Relaxed surfaces of W3Ta2Si10 (I4/mmm)

Miller indices refer to the conventional cell with roughly a = 3.2 Å, c = 39.7 Å. A slab's termination, or an adsorbate's site, needn't be the most stable one. Unless it was free, the lattice is the bulk crystal's, which may come from another functional.

A (105) slab (40 Si, 8 Ta and 12 W atoms), relaxed in r2SCAN:
60
Lattice="3.2298 0 0 -1.6149 21.447 0 0 0 25.9115" pbc="T T F"
Si 0 3.787 7.577
Si 1.615 7.909 7.632
Si 0 12.068 7.584
Si 1.615 16.589 7.595
Si 0 20.704 7.58
Ta 1.615 1.849 8.43
Ta 0 14.665 8.438
W 0 6.151 8.591
W 1.615 10.34 8.569
W 1.615 18.965 8.558
Si 0 0.018 9.371
Si 1.615 4.358 9.425
Si 1.615 12.835 9.379
Si 0 17.185 9.426
Si 0 8.588 9.467
Si 0 2.54 10.437
Si 0 11.011 10.447
Si 1.615 15.376 10.44
Si 0 19.618 10.44
Si 1.615 6.773 10.47
Ta 1.615 0.659 11.437
Ta 0 13.501 11.443
W 0 4.957 11.475
W 1.615 9.193 11.495
W 1.615 17.797 11.469
Si 1.615 11.629 12.449
Si 1.615 20.235 12.443
Si 1.615 3.134 12.454
Si 0 7.387 12.465
Si 0 15.98 12.467
Si 1.615 5.548 13.446
Si 0 18.403 13.444
Si 0 1.306 13.463
Si 0 9.802 13.457
Si 1.615 14.147 13.468
W 0 3.742 14.417
W 1.615 7.978 14.436
W 1.615 16.586 14.443
Ta 0 12.276 14.475
Ta 0 20.881 14.469
Si 0 6.162 15.442
Si 1.615 1.925 15.464
Si 1.615 10.395 15.475
Si 0 14.764 15.472
Si 1.615 19.006 15.471
Si 1.615 4.347 16.444
Si 0 0.1 16.533
Si 0 8.577 16.486
Si 1.615 12.917 16.54
Si 0 17.197 16.486
W 0 2.595 17.343
W 1.615 6.784 17.321
W 1.615 15.418 17.354
Ta 0 11.086 17.481
Ta 0 19.717 17.474
Si 1.615 0.867 18.327
Si 0 5.026 18.28
Si 1.615 9.148 18.335
Si 0 13.679 18.331
Si 1.615 17.793 18.316

A (110) slab (50 Si, 10 Ta and 15 W atoms), relaxed in r2SCAN:
75
Lattice="4.5677 0 0 -2.2838 19.869 0 0 0 24.0353" pbc="T T F"
Si 0.001 2.613 7.388
Ta 2.284 3.996 7.425
Si -0.001 5.379 7.39
Si 2.284 9.238 7.441
Si 0 10.631 7.441
Si 2.284 14.49 7.39
Ta -0.001 15.873 7.425
Si 2.283 17.256 7.388
Si 2.283 1.244 7.468
Si 2.284 6.753 7.46
Si -0.001 13.116 7.46
Si 0.001 18.625 7.468
W 0 0 7.622
W 0 8.007 7.609
W 2.284 11.862 7.609
Si 0 1.31 9.736
Si 2.284 2.647 9.679
Ta 0 3.992 9.697
Si 2.284 5.339 9.679
Si 0 6.68 9.724
Si 0 9.28 9.74
Si 2.284 10.589 9.74
Si 2.284 13.189 9.724
Si 0 14.53 9.679
Ta 2.284 15.877 9.697
Si 0 17.222 9.679
Si 2.284 18.559 9.736
W 2.284 0 9.787
W 2.284 7.987 9.783
W 0 11.882 9.783
W 0 0 12.018
Si 2.284 1.325 12.018
Si 0 2.643 12.018
Ta 2.284 3.99 12.018
Si 0 5.342 12.018
Si 2.284 6.655 12.018
W 0 7.973 12.018
Si 2.284 9.282 12.018
Si 0 10.587 12.018
W 2.284 11.896 12.018
Si 0 13.214 12.018
Si 2.283 14.527 12.018
Ta 0 15.879 12.018
Si 2.284 17.226 12.018
Si 0 18.544 12.018
W 2.284 0 14.248
Si 0 1.31 14.299
Ta 0 3.992 14.339
Si 0 6.68 14.311
W 2.284 7.987 14.252
Si 0 9.28 14.295
Si 2.284 10.589 14.295
W 0 11.882 14.252
Si 2.284 13.189 14.311
Ta 2.284 15.877 14.339
Si 2.284 18.559 14.299
Si 2.284 2.647 14.356
Si 2.284 5.339 14.356
Si 0 14.53 14.356
Si 0 17.222 14.356
W 0 0 16.413
W 0 8.007 16.427
W 2.284 11.862 16.427
Si 2.283 1.244 16.568
Si 0.001 2.613 16.648
Ta 2.284 3.996 16.61
Si -0.001 5.379 16.645
Si 2.284 6.753 16.576
Si 2.284 9.238 16.594
Si 0 10.631 16.594
Si -0.001 13.116 16.576
Si 2.284 14.49 16.645
Ta -0.001 15.873 16.61
Si 2.283 17.256 16.648
Si 0.001 18.625 16.568

A (107) slab (40 Si, 8 Ta and 12 W atoms), relaxed in r2SCAN with the first 24 atoms held:
60
Lattice="3.2298 0 0 -1.6149 22.8597 0 0 0 27.0504" pbc="T T F"
Si 1.615 2.468 11.39
Ta 0 19.143 11.588
Si 0 12.943 11.777
Si 0 6.675 11.926
W 0 0.555 12.16
Si 1.615 17.16 12.317
Si 1.615 10.991 12.524
W 1.615 4.736 12.681
Si 0 21.475 12.915
Si 0 15.207 13.065
Ta 0 9.007 13.253
Si 0 2.823 13.451
Si 1.615 19.524 13.662
W 1.615 13.277 13.824
Si 1.615 7.03 13.986
Si 1.615 0.871 14.198
Ta 0 17.546 14.395
Si 0 11.346 14.584
Si 0 5.078 14.734
W 1.615 21.817 14.967
Si 1.615 15.562 15.125
Si 1.615 9.394 15.331
W 1.615 3.139 15.488
Si 0 19.878 15.722
Si 0 18.27 7.542
Si 1.615 22.744 8.131
W 1.615 16.464 8.341
Si 1.615 3.977 8.706
Ta 0 20.712 8.756
Si 0 14.542 8.978
Si 0 8.131 9.23
W 0 2.102 9.436
Si 1.615 18.751 9.443
Si 1.615 12.588 9.809
Si 1.615 0.215 10.043
W 1.615 6.278 9.958
Si 0 16.817 10.268
Ta 0 10.583 10.411
Si 0 4.407 10.609
Si 1.615 21.141 10.831
W 1.615 14.85 11.019
Si 1.615 8.635 11.112
Si 0 13.611 15.925
Ta 0 7.432 16.119
Si 0 1.214 16.27
Si 1.615 17.918 16.544
W 1.615 11.713 16.56
Si 1.615 5.406 16.805
Si 0 22.143 17.039
Ta 0 15.971 17.225
Si 0 9.856 17.288
Si 0 3.466 17.611
W 1.615 20.278 17.688
Si 1.615 13.951 17.818
W 1.615 1.579 18.217
Si 1.615 7.695 18.161
Si 0 18.428 18.424
Ta 0 5.763 18.85
Si 1.615 22.572 18.948
Si 1.615 3.777 19.541

A (001) slab (10 Si, 2 Ta and 3 W atoms), relaxed in r2SCAN with the first 7 atoms held:
15
Lattice="3.2298 0 0 0 3.2298 0 0 0 33.4415" pbc="T T F"
Ta 0 0 12.745
Si 1.615 1.615 14.102
Si 0 0 15.429
W 1.615 1.615 16.741
Si 0 0 18.023
Si 1.615 1.615 19.351
W 0 0 20.633
Si 0 0 7.56
W 1.615 1.615 8.785
Si 0 0 10.071
Si 1.615 1.615 11.368
Si 1.615 1.615 21.948
Si 0 0 23.254
Ta 1.615 1.615 24.618
Si 0 0 25.817

A (112) slab (50 Si, 10 Ta and 15 W atoms), relaxed in r2SCAN with the first 27 atoms held:
75
Lattice="4.5677 0 0 0 19.9998 0 0 0 26.0888" pbc="T T F"
Si 0 8.428 11.078
Si 2.284 9.747 11.229
W 0 11.02 11.376
Si 2.284 12.324 11.526
Si 0 13.642 11.677
Ta 2.284 14.99 11.832
Si 0 16.344 11.988
Si 2.284 17.663 12.139
W 0 18.957 12.288
Si 2.284 0.251 12.437
Si 0 1.569 12.588
Ta 2.284 2.924 12.744
Si 0 4.272 12.899
Si 2.284 5.589 13.05
W 0 6.893 13.2
Si 2.284 8.167 13.347
Si 0 9.486 13.498
W 2.284 10.76 13.645
Si 0 12.063 13.795
Si 2.284 13.381 13.946
Ta 0 14.729 14.101
Si 2.284 16.083 14.257
Si 0 17.402 14.408
W 2.284 18.696 14.557
Si 0 19.99 14.706
Si 2.284 1.309 14.857
Ta 0 2.663 15.013
Si 0 16.906 7.659
Si 2.284 18.308 7.665
Si 2.284 0.731 7.934
W 0 19.435 7.913
Si 0 2.108 7.992
Ta 2.284 3.445 8.197
Si 0 4.838 8.3
Si 2.284 6.176 8.533
W 0 7.406 8.817
Si 2.284 8.653 8.794
Si 0 10.039 8.931
W 2.284 11.246 9.251
Si 0 12.533 9.26
Si 2.284 13.852 9.358
Si 2.284 16.562 9.511
Ta 0 15.245 9.581
Si 0 17.912 9.922
W 2.284 19.221 10.081
Si 0 0.519 10.169
Si 2.284 1.849 10.285
Ta 0 3.189 10.435
Si 2.284 4.529 10.583
Si 0 5.855 10.768
W 2.284 7.148 10.978
Si 2.284 3.995 15.204
Si 0 5.328 15.324
W 2.284 6.631 15.423
Si 0 7.902 15.609
Si 2.284 9.198 15.761
W 0 10.488 15.85
Si 2.284 11.777 16.078
Si 0 13.048 16.18
Ta 2.284 14.424 16.48
Si 0 15.895 16.666
Si 2.284 17.224 16.675
W 0 18.461 16.663
Si 2.284 19.709 16.965
Si 0 1.044 17.155
Ta 2.284 2.411 17.273
Si 0 3.756 17.482
Si 2.284 5.138 17.591
W 0 6.397 17.579
Si 2.284 7.607 17.901
Si 0 8.974 18.047
W 2.284 10.228 18.03
Si 0 11.464 18.233
Ta 0 14.06 18.454
Si 2.284 12.789 18.588

A (103) slab (40 Si, 8 Ta and 12 W atoms), relaxed in r2SCAN:
60
Lattice="3.2298 0 0 -1.6149 20.4511 0 0 0 28.0548" pbc="T T F"
Si 0 5.34 7.566
Si 1.615 0.797 8.184
W 0 7.747 8.249
Ta 1.615 3.493 8.663
Si 0 10.278 8.787
Si 1.615 17.189 8.791
Si 1.615 6.124 9.298
Si 0 12.725 9.352
W 1.615 19.667 9.416
Si 0 1.804 9.857
Ta 0 15.392 9.887
Si 1.615 8.66 9.96
Si 0 18.027 10.534
Si 0 4.457 10.557
W 1.615 11.143 10.663
Si 1.615 13.71 11.094
Si 1.615 0.13 11.189
W 0 6.986 11.251
Ta 1.615 2.736 11.808
Si 1.615 16.371 11.787
Si 0 9.513 11.861
Si 1.615 5.321 12.471
Si 0 12.07 12.46
W 1.615 18.923 12.466
Si 0 1.026 13.081
Si 1.615 7.857 13.094
Ta 0 14.667 13.055
Si 0 3.654 13.723
W 1.615 10.407 13.727
Si 0 17.268 13.711
W 0 6.218 14.327
Si 1.615 12.972 14.331
Si 0 19.809 14.343
Ta 1.615 1.959 15
Si 0 8.768 14.961
Si 1.615 15.6 14.974
Si 1.615 4.555 15.594
Si 0 11.304 15.584
W 1.615 18.153 15.588
Si 1.615 7.112 16.194
Ta 0 13.889 16.247
Si 0 0.255 16.268
W 1.615 9.64 16.804
Si 0 16.495 16.866
Si 0 2.916 16.961
W 0 5.483 17.392
Si 1.615 12.168 17.498
Si 0 19.049 17.521
Si 0 7.966 18.094
Ta 1.615 1.234 18.168
Si 1.615 14.821 18.197
W 1.615 17.409 18.639
Si 1.615 3.901 18.703
Si 0 10.502 18.757
Si 1.615 6.348 19.268
Si 1.615 19.888 19.264
Ta 0 13.133 19.391
W 1.615 8.878 19.806
Si 0 15.829 19.871
Si 1.615 11.285 20.489

A (1 0 15) slab (50 Si, 10 Ta and 15 W atoms), relaxed in r2SCAN:
75
Lattice="3.2298 0 0 -1.6149 31.3299 0 0 0 23.1757" pbc="T T F"
Si 1.615 3.226 7.411
Si 0 0.79 7.459
Ta 0 5.279 7.457
Si 1.615 7.344 7.525
Si 0 9.446 7.502
Si 1.615 19.55 7.516
Si 0 21.946 7.46
Ta 1.615 24.001 7.511
Si 1.615 28.156 7.517
Si 0 13.408 7.642
Si 1.615 15.585 7.558
Si 0 26.058 7.571
W 0 30.176 7.602
W 1.615 11.458 7.694
W 0 17.603 7.655
Ta 0 2.659 9.392
Si 1.615 0.526 9.463
Si 1.615 4.808 9.473
Si 0 6.887 9.498
W 1.615 8.945 9.546
Si 0 19.277 9.519
Ta 1.615 21.413 9.452
Si 0 23.556 9.53
Si 1.615 25.639 9.543
Si 1.615 29.784 9.531
Si 0 11.022 9.59
Si 1.615 13.071 9.611
W 0 15.106 9.597
Si 1.615 17.206 9.579
W 0 27.684 9.557
Si 1.615 2.281 11.513
Si 0 4.352 11.537
W 1.615 6.432 11.53
Ta 0 0.162 11.561
Si 0 8.496 11.552
Si 1.615 10.576 11.624
W 0 12.64 11.646
Si 1.615 14.721 11.639
Ta 1.615 18.911 11.615
Si 0 21.032 11.562
Si 1.615 23.116 11.585
W 0 25.201 11.588
Si 1.615 27.287 11.59
Si 0 29.371 11.614
Si 0 16.792 11.663
Si 0 1.867 13.597
W 1.615 3.967 13.579
Si 0 6.001 13.564
Si 1.615 8.051 13.586
W 0 10.128 13.63
Si 1.615 20.619 13.644
W 0 22.719 13.619
Si 1.615 24.764 13.633
Si 0 26.846 13.646
Si 1.615 12.186 13.678
Si 0 14.264 13.703
Si 0 18.547 13.712
Ta 1.615 28.989 13.724
Si 0 31.125 13.657
Ta 1.615 16.414 13.784
W 1.615 1.469 15.521
Si 1.615 5.664 15.534
W 0 7.615 15.482
Si 0 3.487 15.618
W 0 20.226 15.574
Si 0 24.345 15.604
Si 1.615 9.627 15.673
Si 0 11.729 15.651
Ta 1.615 13.794 15.719
Si 1.615 18.283 15.717
Si 1.615 22.247 15.659
Ta 1.615 26.401 15.665
Si 0 28.457 15.715
Si 1.615 30.853 15.659
Si 0 15.847 15.765

A (114) slab (50 Si, 10 Ta and 15 W atoms), relaxed in r2SCAN:
75
Lattice="4.5677 0 0 2.2838 20.3873 0 0 0 25.8574" pbc="T T F"
Si 4.568 5.227 7.658
Si 2.284 6.636 7.819
Ta 2.284 16.129 7.766
Si 4.568 17.398 7.763
W 4.568 7.727 8.207
Si 2.284 9.009 8.323
Si 2.284 18.685 8.303
Si 4.568 10.32 8.633
W 4.568 19.86 8.638
Si 4.568 0.744 8.817
Si 2.284 2.03 9.009
W 2.284 11.495 9.076
Si 4.568 12.738 9.195
Si 2.284 14.049 9.263
Ta 4.568 3.372 9.391
Si 2.284 4.672 9.44
Ta 4.568 15.531 9.653
Si 4.568 5.976 10.027
Si 2.284 16.882 10.13
W 2.284 7.259 10.325
Si 4.568 18.114 10.402
Si 4.568 8.515 10.573
W 2.284 19.381 10.777
Si 2.284 9.784 10.872
Si 2.284 0.276 11.022
W 4.568 11.043 11.177
Si 4.568 1.57 11.321
Si 2.284 12.333 11.423
Ta 2.284 2.865 11.604
Si 4.568 13.64 11.656
Si 4.568 4.172 11.891
Ta 2.284 14.949 11.934
Si 2.284 5.45 12.192
Si 4.568 16.266 12.283
W 4.568 6.749 12.511
Si 2.284 17.557 12.623
Si 2.284 8.019 12.787
W 4.568 18.852 12.929
Si 4.568 9.298 13.07
Si 2.284 20.147 13.235
W 2.284 10.568 13.347
Si 2.284 1.051 13.574
Si 4.568 11.867 13.666
Ta 4.568 2.368 13.923
Si 2.284 13.145 13.966
Si 2.284 3.677 14.202
Ta 4.568 14.452 14.253
Si 4.568 4.984 14.435
Si 2.284 15.747 14.536
W 2.284 6.274 14.681
Si 4.568 17.041 14.835
Si 4.568 7.533 14.985
W 2.284 18.324 15.08
Si 2.284 8.802 15.285
W 4.568 10.058 15.533
Si 4.568 19.591 15.456
Si 4.568 0.436 15.727
Si 2.284 11.341 15.831
Ta 2.284 1.786 16.204
Si 4.568 12.646 16.417
Ta 2.284 13.945 16.466
Si 4.568 3.268 16.594
Si 2.284 4.58 16.662
W 4.568 5.822 16.781
Si 4.568 15.287 16.849
Si 2.284 16.574 17.041
Si 2.284 6.997 17.224
W 4.568 17.845 17.22
Si 4.568 8.308 17.535
Si 2.284 19.019 17.555
W 2.284 9.59 17.65
Si 4.568 10.681 18.039
Ta 4.568 1.188 18.092
Si 4.568 20.306 18.095
Si 2.284 12.09 18.2
